Relaxed structures from a DFT study of Si on In's site next to interstitial H in InGaAs2 (P-4m2)

They can include metastable forms and reference structures, such as a clean host or a free molecule. Learned potentials proposed many of the starting structures, and made any amorphous part.

A periodic cell (As128Ga64HIn63Si), relaxed in DD-r2SCAN (8% exact exchange):
257
Lattice="-16.5781 0 11.8196 16.5781 0 11.8196 0 16.5781 -11.8196" pbc="T T T"
As 0.003 14.506 -10.224
Ga -2.072 14.507 -8.862
Ga 2.076 14.511 -8.861
As -2.079 16.574 -7.493
In -0.001 8.291 -5.906
In -4.149 12.433 -5.903
In -0.003 12.435 -5.908
In 4.141 12.441 -5.907
In -4.154 16.567 -5.893
In 4.168 16.561 -5.939
As 0.001 6.218 -4.315
As -4.149 10.362 -4.31
As -0.003 10.365 -4.311
As 4.145 10.364 -4.317
As -8.29 14.512 -4.317
As -4.171 14.492 -4.286
As -0.01 14.505 -4.31
As 4.142 14.51 -4.313
As 8.288 14.508 -4.319
Ga -2.073 6.215 -2.955
Ga -2.078 10.36 -2.954
Ga 2.072 10.363 -2.954
Ga 6.215 10.365 -2.952
Ga 2.067 14.508 -2.954
Ga 6.218 14.506 -2.956
Ga 10.359 14.506 -2.956
Ga -6.22 10.375 -2.938
Ga -2.083 14.508 -2.947
Ga -10.329 14.556 -2.923
Ga -6.25 14.556 -2.923
As -2.071 8.288 -1.593
As 2.074 8.291 -1.593
As -2.111 12.433 -1.588
As 2.059 12.435 -1.592
As 6.213 12.436 -1.591
As -6.274 12.457 -1.538
H -8.29 10.591 -1.234
Si -8.29 11.861 -0.402
In -0.001 0.002 0.003
In -4.146 4.144 0
In -0.003 4.143 -0.003
In 4.144 4.144 0.003
In -8.29 8.296 0.014
In -4.146 8.284 -0.005
In 0.001 8.289 0.002
In 4.145 8.289 0.002
In -0.022 12.435 -0.001
In 4.136 12.435 0.001
In 8.288 12.428 0.001
In -12.418 12.453 0.045
In -4.162 12.453 0.046
In -8.29 16.446 0.063
As -8.29 14.184 1.376
As -4.145 2.072 1.596
As -0.003 2.073 1.598
As 4.147 2.072 1.597
As -8.29 6.213 1.596
As -4.144 6.217 1.595
As 0 6.215 1.594
As 4.145 6.218 1.597
As 8.288 6.192 1.591
As -12.442 10.357 1.595
As -8.29 10.441 1.552
As -4.137 10.357 1.595
As 0.002 10.363 1.595
As 4.145 10.363 1.596
As 8.288 10.353 1.595
As 12.432 10.363 1.596
As -12.419 14.524 1.614
As -4.16 14.524 1.614
As -0.004 14.506 1.596
As 4.143 14.507 1.596
As 8.288 14.503 1.595
As 12.434 14.507 1.596
Ga -10.264 14.475 2.865
Ga -6.315 14.475 2.865
Ga -6.217 2.077 2.956
Ga -2.076 2.07 2.961
Ga 2.073 2.074 2.954
Ga -10.361 6.222 2.952
Ga -6.219 6.222 2.952
Ga -2.072 6.217 2.956
Ga 2.073 6.218 2.957
Ga 6.219 6.21 2.957
Ga 10.358 6.21 2.956
Ga -14.513 10.364 2.959
Ga -10.377 10.417 2.953
Ga -6.202 10.417 2.953
Ga -2.066 10.364 2.959
Ga 2.075 10.364 2.958
Ga 6.217 10.36 2.957
Ga 10.359 10.36 2.957
Ga 14.502 10.364 2.958
Ga -2.077 14.511 2.959
Ga 2.071 14.507 2.957
Ga 6.217 14.507 2.956
Ga 10.36 14.507 2.956
As 2.071 0.002 4.319
As -2.074 4.145 4.318
As 2.072 4.145 4.316
As 6.219 4.135 4.312
As -6.216 4.151 4.317
As -10.344 8.317 4.287
As -6.235 8.317 4.287
As -2.073 8.29 4.317
As 2.072 8.292 4.318
As 6.219 8.287 4.317
As 10.358 8.287 4.317
As -14.508 12.436 4.318
As -2.071 12.436 4.318
As 2.075 12.437 4.321
As 6.217 12.435 4.318
As 10.36 12.435 4.318
As 14.502 12.437 4.321
As -10.366 12.461 4.32
As -6.214 12.461 4.32
As -10.338 16.541 4.274
As -6.241 16.541 4.274
As 2.078 16.574 4.327
In -8.29 0.01 5.909
In -0.001 0 5.914
In -12.434 4.143 5.913
In -8.29 4.15 5.908
In -4.145 4.143 5.913
In 0.001 4.145 5.91
In 4.148 4.14 5.907
In 8.288 4.145 5.91
In -12.42 8.301 5.894
In -8.29 8.3 5.907
In -4.159 8.301 5.894
In 0 8.291 5.913
In 4.147 8.289 5.913
In 8.288 8.293 5.917
In 12.43 8.289 5.913
In -8.29 12.431 5.908
In -4.142 12.441 5.913
In 0.001 12.435 5.912
In 4.148 12.433 5.916
In 8.288 12.43 5.913
In -4.17 16.561 5.881
In 4.153 16.568 5.927
As -12.432 2.071 7.509
As -8.29 2.08 7.505
As -4.148 2.071 7.509
As 0 2.073 7.505
As 4.152 2.057 7.488
As 8.288 2.068 7.498
As 12.425 2.057 7.488
As -12.428 6.226 7.494
As -8.29 6.225 7.499
As -4.151 6.226 7.494
As -0.002 6.218 7.505
As 4.144 6.213 7.503
As 8.288 6.217 7.507
As 12.433 6.213 7.503
As -8.29 10.365 7.508
As -4.146 10.364 7.503
As 0.002 10.365 7.508
As 4.148 10.363 7.51
As 8.288 10.367 7.513
As -4.143 14.51 7.506
As 0.009 14.505 7.51
As 4.17 14.493 7.534
Ga -14.507 2.075 8.866
Ga -10.358 2.084 8.871
Ga -6.221 2.084 8.871
Ga -2.073 2.075 8.866
Ga 2.079 2.067 8.856
Ga 6.217 2.07 8.859
Ga 10.36 2.07 8.859
Ga -14.502 6.222 8.86
Ga -10.36 6.224 8.863
Ga -6.219 6.224 8.863
Ga -2.078 6.222 8.86
Ga 2.072 6.215 8.864
Ga 6.214 6.218 8.867
Ga 10.363 6.218 8.867
Ga -6.217 10.364 8.868
Ga -2.073 10.363 8.865
Ga 2.077 10.36 8.866
Ga 6.218 10.375 8.881
Ga -2.068 14.508 8.866
Ga 2.082 14.508 8.873
As -2.073 0.004 10.228
As 2.071 0.001 10.226
As 6.217 0 10.225
As 10.36 0 10.225
As -14.504 4.149 10.224
As -2.075 4.149 10.224
As 2.075 4.14 10.221
As 6.215 4.142 10.223
As 10.362 4.142 10.223
As 14.502 4.14 10.221
As -10.362 4.154 10.227
As -6.218 4.154 10.227
As -10.361 8.292 10.228
As -6.218 8.292 10.228
As -2.075 8.291 10.226
As 2.069 8.288 10.226
As 6.218 8.288 10.229
As 10.359 8.288 10.229
As -6.214 12.436 10.228
As -2.06 12.435 10.227
As 2.11 12.433 10.232
As -10.342 0.029 10.252
As -6.237 0.029 10.252
As 6.273 12.457 10.282
In -12.434 0.001 11.819
In -4.145 0.001 11.819
In 0 0.002 11.822
In 4.145 0 11.819
In 8.288 -0.001 11.821
In 12.432 0 11.819
In -8.29 4.106 11.822
In -4.145 4.144 11.823
In 0.002 4.143 11.816
In 4.144 4.144 11.82
In 8.288 4.143 11.816
In -8.29 8.274 11.824
In -4.146 8.289 11.822
In -0.003 8.289 11.821
In 4.145 8.284 11.815
In -4.137 12.435 11.82
In 0.021 12.435 11.818
As -8.29 2.017 13.402
As -4.148 2.072 13.416
As 0.002 2.073 13.417
As 4.144 2.072 13.415
As 8.288 2.073 13.416
As -4.146 6.218 13.416
As -0.001 6.216 13.414
As 4.143 6.217 13.415
As -0.003 10.363 13.415
Ga -10.351 2.057 14.773
Ga -6.228 2.057 14.773
Ga -2.074 2.074 14.774
Ga 2.075 2.07 14.781
Ga 6.215 2.077 14.776
Ga -2.074 6.218 14.776
Ga 2.071 6.217 14.775
As -2.073 0.003 16.138
As 6.215 0.002 16.137
As 10.362 0.002 16.137
As -6.22 4.135 16.132
As -2.074 4.145 16.136
As 2.072 4.145 16.138
As 6.215 4.151 16.136
As -2.073 8.292 16.138
As 2.072 8.29 16.136
In -8.29 -0.001 17.715
In -0.001 0 17.734
In -4.149 4.14 17.727
In -0.002 4.145 17.73
As -0.001 2.073 19.325
Ga -2.081 2.067 20.675
As -2.073 0.001 22.046
As 2.072 0.004 22.047

A periodic cell (As128Ga64HIn63Si, charge +2), relaxed in r2SCAN:
257
Lattice="-16.6122 0 11.8448 16.6122 0 11.8448 0 16.6122 -11.8448" pbc="T T T"
As 0.011 14.684 -10.393
As -2.099 16.595 -7.481
As 2.085 16.593 -7.512
In 0.006 12.47 -5.936
In -4.212 16.595 -5.875
In 4.178 16.604 -5.907
As -0.001 6.238 -4.327
As -4.143 10.397 -4.345
As 0 10.393 -4.337
As 4.143 10.394 -4.34
As -8.316 14.529 -4.319
As -4.158 14.514 -4.31
As 0.002 14.538 -4.329
As 4.161 14.528 -4.32
As 8.325 14.537 -4.312
Ga -2.075 10.396 -2.974
Ga 2.074 10.393 -2.97
Ga 6.222 10.39 -2.969
Ga -6.244 14.53 -2.952
Ga -2.073 14.54 -2.957
Ga 2.082 14.538 -2.961
Ga 6.243 14.533 -2.957
As -2.079 8.317 -1.603
As 2.074 8.314 -1.601
As -6.228 12.456 -1.598
As -2.074 12.462 -1.601
As 2.075 12.462 -1.602
As 6.227 12.458 -1.599
As -10.407 16.604 -1.602
As -6.244 16.608 -1.594
As -2.08 16.609 -1.592
As 2.085 16.607 -1.593
As 6.251 16.61 -1.597
In -0.001 4.217 -0.105
In -4.181 4.203 -0.002
In -4.161 8.331 -0.013
In -0.004 8.288 -0.003
In 4.153 8.314 -0.004
In 8.3 8.306 0.005
In 0.001 12.449 -0.002
In -8.301 12.455 0.003
In -4.15 12.466 -0.002
In 4.15 12.46 -0.002
In 8.299 12.453 0.002
In -12.457 16.59 0.021
In -8.322 16.606 0.006
In 0.004 16.61 0.002
In 4.168 16.608 0.001
In 8.333 16.607 0
In 12.505 16.587 0.03
As 0.364 1.897 1.218
As -4.283 2.093 1.574
As 4.255 2.077 1.574
As -8.322 6.232 1.6
As -0.01 6.189 1.607
As 4.16 6.235 1.598
As 8.313 6.228 1.605
As -4.183 6.256 1.599
As -12.452 10.372 1.598
As -8.3 10.383 1.602
As -4.154 10.391 1.599
As -0.001 10.366 1.596
As 4.152 10.384 1.597
As 8.3 10.382 1.603
As 12.456 10.375 1.599
As -12.427 14.515 1.594
As -8.293 14.531 1.602
As -4.15 14.536 1.6
As 0 14.528 1.595
As 4.149 14.533 1.598
As 8.292 14.533 1.598
As 12.422 14.515 1.592
H -0.88 1.723 2.105
Ga -2.112 6.252 2.936
Ga -14.505 14.569 2.914
Ga 14.503 14.583 2.89
Ga 2.247 2.008 2.962
Ga -6.259 6.24 2.97
Ga 2.087 6.216 2.951
Ga 6.24 6.229 2.965
Ga 10.39 6.222 2.972
Ga -10.374 10.379 2.961
Ga -6.225 10.393 2.969
Ga -2.079 10.383 2.955
Ga 2.077 10.373 2.955
Ga 6.224 10.385 2.966
Ga 10.376 10.377 2.959
Ga -10.354 14.529 2.975
Ga -6.217 14.536 2.97
Ga -2.073 14.534 2.957
Ga 2.073 14.529 2.957
Ga 6.216 14.534 2.967
Ga 10.346 14.53 2.976
Ga -2.572 2.094 3.268
As 2.056 4.108 4.276
As -6.256 4.16 4.334
As 6.239 4.15 4.327
As -10.382 8.305 4.322
As -6.237 8.313 4.326
As -2.078 8.304 4.321
As 2.075 8.289 4.314
As 6.23 8.305 4.322
As 10.382 8.304 4.323
As -14.553 12.49 4.279
As -10.375 12.454 4.329
As -6.216 12.468 4.342
As -2.078 12.458 4.322
As 2.078 12.451 4.319
As 6.222 12.462 4.332
As 10.379 12.454 4.324
As 14.566 12.51 4.273
As -10.367 16.608 4.33
As 2.074 16.609 4.318
As 6.214 16.609 4.331
As 10.356 16.61 4.333
As -2.09 4.193 4.358
In 0.014 0.02 5.949
In 0.022 4.122 5.938
In 4.145 4.132 5.902
In 12.479 4.139 5.945
In -8.333 4.156 5.938
In 8.316 4.151 5.93
In -12.46 8.316 5.911
In -8.312 8.31 5.926
In -4.159 8.312 5.916
In 0.003 8.296 5.913
In 4.154 8.297 5.914
In 8.306 8.304 5.919
In 12.46 8.313 5.912
In 16.611 8.315 5.914
In 0 12.439 5.909
In -12.47 12.473 5.899
In -8.298 12.461 5.931
In -4.135 12.474 5.945
In 4.143 12.458 5.931
In 8.301 12.455 5.925
In 12.477 12.474 5.889
In -8.291 16.609 5.933
In -4.139 16.609 5.929
In 0 16.604 5.91
In 4.137 16.605 5.926
In 8.279 16.608 5.938
In -4.204 4.17 5.963
As -8.321 2.075 7.529
As -4.165 2.078 7.535
As 0.001 2.074 7.549
As 4.16 2.073 7.522
As 8.325 2.073 7.529
As -12.452 6.238 7.51
As -8.309 6.236 7.525
As 0.001 6.219 7.507
As 4.145 6.214 7.502
As 8.304 6.23 7.519
As 12.454 6.235 7.514
As -4.158 6.251 7.534
As -8.31 10.384 7.523
As -4.156 10.383 7.521
As 0.001 10.37 7.515
As 4.155 10.372 7.515
As 8.307 10.379 7.517
As 0.005 14.525 7.509
As 4.136 14.54 7.541
As -12.487 2.052 7.553
As 12.499 2.052 7.561
As -4.113 14.558 7.562
Ga -10.394 2.077 8.893
Ga -6.248 2.076 8.898
Ga -2.088 2.074 8.902
Ga 2.094 2.071 8.899
Ga 6.244 2.074 8.886
Ga 10.402 2.078 8.891
Ga -10.383 6.24 8.884
Ga -6.239 6.233 8.893
Ga -2.071 6.218 8.882
Ga 2.078 6.216 8.876
Ga 6.224 6.221 8.873
Ga 10.378 6.241 8.879
Ga -14.524 6.26 8.858
Ga 14.527 6.258 8.866
Ga -6.235 10.377 8.883
Ga -2.078 10.356 8.87
Ga 2.081 10.351 8.87
Ga 6.232 10.371 8.879
Ga 10.388 10.393 8.868
Ga -6.21 14.534 8.895
Ga -2.025 14.504 8.912
Ga 2.054 14.48 8.882
Ga 6.223 14.522 8.888
As -14.503 4.177 10.225
As -10.371 4.158 10.242
As -6.228 4.155 10.25
As 2.076 4.15 10.247
As 6.222 4.151 10.242
As 10.37 4.159 10.242
As 14.502 4.167 10.236
As -10.386 8.313 10.244
As -2.075 8.295 10.245
As 2.078 8.29 10.242
As 6.227 8.296 10.239
As 10.378 8.317 10.236
As -2.083 12.432 10.246
As 2.091 12.425 10.243
As 6.238 12.448 10.244
As -6.237 12.455 10.245
As 10.438 0.005 10.258
As -2.077 4.152 10.25
As -6.234 8.308 10.253
As 1.984 16.571 10.316
As -1.904 16.605 10.372
Si 0.074 16.52 11.74
In -4.162 -0.002 11.848
In -12.434 4.174 11.84
In -4.153 4.153 11.849
In 0.001 4.162 11.848
In 4.151 4.152 11.846
In 8.292 4.162 11.844
In -4.154 8.297 11.843
In 0.002 8.324 11.84
In 4.156 8.297 11.841
In 8.303 8.309 11.842
In -4.166 12.433 11.836
In 4.169 12.435 11.84
In 0.003 12.47 11.806
In -8.299 4.156 11.851
As -8.267 2.074 13.442
As -4.141 2.075 13.443
As -0.001 2.08 13.44
As 4.136 2.074 13.441
As 8.25 2.078 13.435
As -4.152 6.228 13.447
As -0.001 6.246 13.442
As 4.149 6.227 13.444
As 0.004 10.42 13.435
Ga -10.311 2.074 14.821
Ga -6.202 2.074 14.816
Ga -2.07 2.08 14.804
Ga 2.066 2.077 14.804
Ga 6.19 2.075 14.818
Ga 10.271 2.081 14.833
Ga -2.076 6.24 14.804
Ga 2.074 6.236 14.804
Ga 6.215 6.225 14.815
Ga -2.075 10.4 14.792
Ga 2.082 10.39 14.795
As -6.217 -0.002 16.18
As -2.075 0 16.165
As -6.214 4.143 16.186
As 6.207 4.146 16.184
As -2.078 4.158 16.166
As 2.074 4.154 16.167
As -2.074 8.325 16.16
As 2.074 8.317 16.162
In 4.13 4.141 17.788
In -0.002 4.17 17.757
As 0.004 2.077 19.352
Ga 2.038 2.09 20.742
Ga -2.021 2.084 20.752

A periodic cell (As128Ga64HIn63Si), relaxed in r2SCAN:
257
Lattice="-16.6122 0 11.8448 16.6122 0 11.8448 0 16.6122 -11.8448" pbc="T T T"
As 0.003 14.536 -10.245
Ga -2.076 14.537 -8.881
Ga 2.08 14.541 -8.88
As -2.083 16.608 -7.51
In 4.177 16.595 -5.952
In -0.001 8.309 -5.919
In -4.158 12.459 -5.916
In -0.003 12.461 -5.92
In 4.149 12.466 -5.919
In -4.163 16.601 -5.906
As 0.001 6.23 -4.323
As -4.158 10.384 -4.318
As -0.003 10.386 -4.319
As 4.154 10.385 -4.325
As -8.307 14.542 -4.325
As -4.18 14.522 -4.294
As -0.01 14.535 -4.318
As 4.15 14.54 -4.321
As 8.305 14.537 -4.328
Ga -2.077 6.228 -2.962
Ga -2.083 10.382 -2.96
Ga 2.076 10.384 -2.961
Ga 6.228 10.386 -2.958
Ga -2.088 14.538 -2.953
Ga 2.071 14.538 -2.96
Ga 6.231 14.536 -2.962
Ga 10.38 14.536 -2.962
Ga -6.232 10.397 -2.944
Ga -10.35 14.586 -2.929
Ga -6.263 14.586 -2.929
As -2.075 8.305 -1.598
As 2.078 8.308 -1.598
As -2.116 12.458 -1.592
As 2.063 12.461 -1.597
As 6.225 12.461 -1.596
As -6.287 12.483 -1.541
H -8.307 10.614 -1.229
Si -8.307 11.889 -0.4
In -0.001 0.002 0.003
In -4.154 4.152 0
In -0.003 4.151 -0.003
In 4.152 4.153 0.003
In -8.307 8.317 0.013
In -4.154 8.301 -0.005
In 0.001 8.306 0.002
In 4.154 8.307 0.003
In -12.443 12.479 0.046
In -4.17 12.479 0.046
In -0.022 12.461 -0.001
In 4.145 12.461 0.001
In 8.305 12.454 0.001
In -8.307 16.479 0.063
As -8.307 14.21 1.377
As -4.154 2.076 1.6
As -0.003 2.077 1.602
As 4.155 2.076 1.601
As -8.307 6.227 1.6
As -4.153 6.23 1.6
As 0 6.228 1.599
As 4.153 6.23 1.601
As 8.306 6.204 1.595
As -12.467 10.378 1.599
As -4.146 10.378 1.599
As 0.002 10.385 1.6
As 4.154 10.384 1.6
As 8.306 10.374 1.599
As 12.458 10.384 1.6
As -8.307 10.464 1.558
As -0.004 14.536 1.6
As 4.152 14.537 1.6
As 8.305 14.533 1.599
As 12.459 14.537 1.6
As -12.445 14.554 1.619
As -4.168 14.554 1.619
Ga -10.286 14.503 2.87
Ga -6.328 14.503 2.87
Ga -6.23 2.081 2.963
Ga -2.08 2.074 2.968
Ga 2.077 2.078 2.96
Ga -10.381 6.235 2.958
Ga -6.232 6.235 2.958
Ga -2.076 6.23 2.962
Ga 2.077 6.231 2.963
Ga 6.232 6.223 2.963
Ga 10.379 6.223 2.963
Ga -14.543 10.385 2.966
Ga -10.398 10.438 2.961
Ga -6.215 10.438 2.961
Ga -2.071 10.385 2.966
Ga 2.079 10.386 2.965
Ga 6.23 10.381 2.964
Ga 10.381 10.381 2.964
Ga 14.532 10.385 2.964
Ga -2.081 14.541 2.965
Ga 2.075 14.537 2.963
Ga 6.23 14.537 2.962
Ga 10.381 14.537 2.962
As 2.076 0.003 4.327
As 6.232 4.144 4.32
As -6.229 4.16 4.325
As -2.078 4.153 4.326
As 2.077 4.154 4.324
As -10.365 8.333 4.295
As -6.248 8.333 4.295
As -2.077 8.307 4.325
As 2.077 8.309 4.327
As 6.232 8.304 4.325
As 10.379 8.304 4.325
As -14.538 12.462 4.326
As -10.388 12.487 4.329
As -6.226 12.487 4.329
As -2.075 12.462 4.326
As 2.08 12.463 4.329
As 6.23 12.461 4.326
As 10.381 12.46 4.326
As 14.531 12.462 4.329
As -10.359 16.574 4.281
As -6.254 16.574 4.281
As 2.082 16.608 4.335
In -8.307 0.01 5.922
In -0.001 0 5.927
In 4.156 4.148 5.92
In -12.459 4.152 5.926
In -8.307 4.158 5.92
In -4.154 4.152 5.926
In 0.001 4.154 5.922
In 8.306 4.154 5.923
In -12.446 8.318 5.906
In -8.307 8.317 5.92
In -4.168 8.318 5.906
In 0 8.309 5.926
In 4.156 8.306 5.925
In 8.306 8.31 5.929
In 12.455 8.306 5.925
In -8.307 12.456 5.921
In -4.15 12.466 5.926
In 0.001 12.461 5.925
In 4.157 12.459 5.929
In 8.306 12.455 5.926
In -4.179 16.595 5.893
In 4.161 16.602 5.939
As -12.457 2.075 7.526
As -8.307 2.085 7.522
As -4.156 2.075 7.526
As 0 2.078 7.522
As 4.161 2.061 7.504
As 8.305 2.072 7.515
As 12.45 2.061 7.505
As -12.454 6.239 7.511
As -8.307 6.237 7.516
As -4.16 6.239 7.511
As -0.002 6.23 7.522
As 4.153 6.226 7.519
As 8.306 6.23 7.524
As 12.459 6.226 7.52
As -8.307 10.386 7.526
As -4.155 10.385 7.52
As 0.002 10.386 7.525
As 4.157 10.384 7.527
As 8.306 10.388 7.531
As -4.152 14.54 7.524
As 0.009 14.535 7.527
As 4.179 14.522 7.551
Ga -14.537 2.08 8.885
Ga -10.38 2.089 8.89
Ga -6.234 2.089 8.89
Ga -2.077 2.08 8.885
Ga 2.084 2.071 8.874
Ga 6.23 2.074 8.878
Ga 10.381 2.074 8.878
Ga -14.532 6.235 8.879
Ga -10.382 6.237 8.882
Ga -6.232 6.237 8.882
Ga -2.082 6.235 8.879
Ga 2.076 6.228 8.883
Ga 6.227 6.23 8.886
Ga 10.384 6.23 8.886
Ga -6.229 10.386 8.887
Ga -2.077 10.384 8.884
Ga 2.081 10.382 8.885
Ga 6.231 10.397 8.901
Ga -2.073 14.538 8.885
Ga 2.086 14.538 8.892
As -2.077 0.004 10.249
As 2.076 0.001 10.247
As 6.23 0 10.246
As 10.381 0 10.246
As 2.08 4.148 10.241
As 14.531 4.148 10.241
As -14.534 4.158 10.245
As -10.383 4.163 10.248
As -6.23 4.163 10.248
As -2.079 4.158 10.245
As 6.228 4.15 10.244
As 10.383 4.15 10.244
As -10.382 8.309 10.248
As -6.231 8.309 10.248
As -2.079 8.308 10.247
As 2.074 8.305 10.247
As 6.23 8.305 10.25
As -6.227 12.461 10.249
As -2.064 12.461 10.248
As -10.363 0.03 10.273
As -6.25 0.03 10.273
As 10.381 8.305 10.25
As 2.114 12.458 10.252
As 6.286 12.483 10.303
In -12.46 0.001 11.844
In -4.154 0 11.844
In 0 0.002 11.847
In 4.154 0 11.845
In 8.305 0 11.846
In 12.457 0 11.845
In -8.307 4.114 11.847
In -4.154 4.153 11.848
In 0.002 4.151 11.841
In 4.153 4.152 11.845
In 8.305 4.152 11.841
In -8.307 8.29 11.849
In -4.155 8.306 11.847
In -0.003 8.306 11.846
In 4.153 8.301 11.84
In -4.146 12.461 11.845
In 0.021 12.461 11.843
As -8.307 2.02 13.431
As -4.156 2.076 13.446
As 0.002 2.077 13.447
As 4.152 2.076 13.445
As 8.305 2.077 13.445
As -4.155 6.23 13.446
As -0.001 6.228 13.443
As 4.152 6.23 13.444
As -0.003 10.385 13.444
Ga -10.373 2.061 14.804
Ga -6.241 2.061 14.804
Ga -2.079 2.078 14.805
Ga 2.079 2.074 14.812
Ga 6.228 2.081 14.807
Ga -2.078 6.231 14.808
Ga 2.075 6.23 14.807
As -2.077 0.003 16.172
As 6.228 0.002 16.171
As 10.383 0.002 16.171
As -6.233 4.143 16.165
As -2.078 4.154 16.169
As 2.077 4.153 16.171
As 6.227 4.16 16.17
As -2.078 8.309 16.172
As 2.076 8.307 16.17
In -8.307 -0.001 17.753
In -0.001 0 17.772
In -4.157 4.148 17.765
In -0.002 4.154 17.767
As -0.002 2.078 19.367
Ga -2.085 2.071 20.719
As -2.077 0.001 22.092
As 2.076 0.004 22.094
